Relaxed point defects in TiO2 (I41/amd)

Each is one defect in a periodic cell, named by the atoms that it adds and removes. Nearby atoms may have rearranged, and its site needn't be the most stable one. Unless it was free, the lattice is the bulk crystal's, which may come from another functional.

One Ti vacancy (O48Ti23, charge -4), loosely relaxed in r2SCAN:
71
Lattice="0 0 9.5834 -7.5558 7.5558 0 -9.4447 -1.8889 4.7917" pbc="T T T"
Ti -3.714 2.826 1.244
Ti -7.564 6.671 1.153
O -5.677 2.842 1.621
O -9.451 6.598 1.595
O -3.826 2.843 3.227
O -7.572 2.878 3.191
O -11.343 6.624 3.184
O -7.55 6.651 3.189
Ti -5.685 -0.93 3.589
O -9.449 0.946 3.641
Ti -5.667 2.831 3.582
Ti -9.439 6.616 3.605
Ti -9.435 2.748 3.697
O -5.699 0.941 3.999
O -1.931 0.962 3.994
O -13.221 4.723 4.006
O -5.676 4.735 4.001
O -9.445 4.773 3.96
O -9.439 -1.005 5.532
O -9.448 2.892 5.532
O -5.661 -0.948 5.583
O -13.233 2.838 5.583
O -5.658 2.843 5.59
O -9.462 6.625 5.566
Ti -9.434 4.66 5.943
Ti -5.723 0.955 6.032
Ti -1.882 0.952 5.99
Ti -13.222 4.723 5.989
Ti -5.654 4.735 5.986
O -11.39 0.943 6.446
O -3.764 0.94 6.413
O -7.493 0.952 6.448
O -15.105 4.718 6.395
O -11.336 4.737 6.394
O -7.545 4.748 6.386
O -5.618 0.937 8.017
O -1.875 0.899 7.979
O -13.221 4.722 7.971
O -9.447 4.677 7.977
O -5.656 4.702 7.973
Ti -11.241 0.936 8.281
O -9.443 0.947 8.34
Ti -7.645 0.959 8.283
Ti -3.779 0.947 8.378
Ti -15.123 4.746 8.387
Ti -11.318 4.702 8.387
Ti -7.556 4.726 8.392
O -7.511 -0.944 8.791
O -11.371 2.839 8.79
O -7.51 2.822 8.79
O -3.735 2.839 8.793
O -11.312 6.602 8.796
O -7.554 6.564 8.754
O -11.377 0.948 10.43
O -7.509 0.942 10.437
O -3.793 0.936 10.383
O -15.089 4.721 10.363
O -11.357 4.723 10.364
O -7.536 4.71 10.358
Ti -7.601 -0.894 10.78
Ti -11.287 2.787 10.78
Ti -7.562 2.83 10.781
Ti -11.343 6.601 10.781
O -9.439 -0.987 11.126
O -9.447 2.879 11.129
O -5.663 -0.961 11.197
O -13.222 2.855 11.195
O -7.555 -0.984 12.77
O -11.337 2.874 12.768
Ti -13.203 2.82 13.173
Ti -9.453 -0.851 13.28

One interstitial O atom (O49Ti24, charge -2), loosely relaxed in r2SCAN:
73
Lattice="0 0 9.5834 -7.5558 7.5558 0 -9.4447 -1.8889 4.7917" pbc="T T T"
Ti -3.891 2.818 1.219
Ti -7.467 6.596 1.259
O -5.719 2.744 1.594
O -9.418 6.572 1.555
O -7.629 2.902 3.116
O -3.832 2.799 3.177
O -7.529 6.617 3.203
O -11.344 6.662 3.177
Ti -5.766 2.83 3.538
Ti -9.405 6.667 3.512
Ti -5.676 -0.971 3.614
Ti -9.505 2.805 3.606
O -1.846 0.989 3.939
O -9.489 4.737 3.924
O -9.458 0.927 4.025
O -5.738 0.933 4.009
O -13.196 4.726 4.043
O -5.675 4.712 3.999
O -9.488 6.659 5.437
O -5.539 -0.963 5.601
O -9.45 -0.929 5.621
O -13.31 2.829 5.62
O -9.428 2.832 5.575
O -5.686 2.812 5.574
Ti -9.458 4.768 5.866
Ti -9.455 0.953 6.024
Ti -5.652 0.952 5.983
Ti -1.898 0.957 5.964
Ti -5.727 4.706 6.025
Ti -13.136 4.727 6.1
O -7.539 0.917 6.403
O -11.348 0.977 6.399
O -3.761 0.961 6.402
O -7.598 4.57 6.399
O -11.253 4.512 6.496
O -15.025 4.844 6.456
O -9.405 5.507 7.628
O -5.628 0.812 7.964
O -1.891 0.926 7.98
O -9.437 1.04 7.995
O -13.157 4.74 8.045
O -5.714 4.81 7.975
Ti -11.367 0.992 8.345
Ti -3.763 0.914 8.415
Ti -7.508 0.978 8.39
Ti -14.975 4.72 8.426
Ti -7.757 4.776 8.389
Ti -10.91 4.693 8.505
O -7.236 2.79 8.745
O -7.548 -0.943 8.833
O -11.462 2.825 8.82
O -3.847 2.816 8.805
O -11.329 6.575 8.858
O -7.497 6.629 8.863
O -9.222 3.954 9.268
O -11.398 0.92 10.36
O -3.758 0.93 10.385
O -7.644 0.969 10.37
O -15.131 4.705 10.406
O -11.404 4.698 10.479
O -7.275 4.768 10.481
Ti -7.805 2.944 10.628
Ti -7.585 -0.905 10.775
Ti -11.446 2.81 10.809
Ti -11.358 6.591 10.807
O -9.461 -0.962 11.207
O -5.696 -0.92 11.202
O -13.282 2.756 11.221
O -9.56 2.614 11.279
O -7.567 -0.954 12.793
O -11.408 2.831 12.816
Ti -9.447 -0.956 13.214
Ti -13.325 2.836 13.234
